Relaxed structures from a DFT study of the gas-phase protolysis Nb((CH3)3CN)(N(CH3)2)3 + HCl → Nb((CH3)3CN)(N(CH3)2)2Cl + HN(CH3)2

They can include metastable forms and fragments. Learned potentials proposed many of the starting structures.

The products' complex (10 C, 1 Cl, 28 H, 4 N and 1 Nb atoms, singlet), relaxed in ωB97X-D3(BJ):
44
pbc="F F F"
Nb -0.275 0.028 0.783
C -1.906 -1.665 -2.401
H -2.308 -0.683 -2.693
H -2.518 -2.061 -1.577
H -1.995 -2.344 -3.264
C -0.439 -1.54 -1.966
C 0.109 -2.928 -1.599
H 0.047 -3.615 -2.458
H 1.164 -2.862 -1.289
H -0.468 -3.352 -0.763
C 0.386 -0.912 -3.1
H 1.442 -0.807 -2.807
H 0.34 -1.535 -4.007
H -0.002 0.089 -3.344
N -0.36 -0.689 -0.798
C 2.87 -0.599 0.047
H 2.939 0.471 -0.193
H 3.882 -0.984 0.263
H 2.458 -1.121 -0.824
N 1.968 -0.764 1.192
C 2.547 -0.164 2.404
H 2.658 0.917 2.239
H 1.873 -0.338 3.254
H 3.538 -0.59 2.637
C -3.284 0.619 0.208
H -4.043 -0.109 0.557
H -3.777 1.61 0.158
H -2.977 0.339 -0.806
N -2.137 0.651 1.088
C -2.501 1.08 2.426
H -2.949 2.093 2.42
H -3.227 0.383 2.886
H -1.627 1.103 3.095
C 0.553 2.693 1.644
H -0.226 3.466 1.483
H 0.289 2.154 2.572
H 1.51 3.214 1.847
N 0.66 1.781 0.526
C 1.038 2.441 -0.702
H 1.106 1.71 -1.519
H 2.02 2.95 -0.608
H 0.299 3.213 -0.999
Cl -0.492 -1.59 2.618
H 1.813 -1.752 1.371
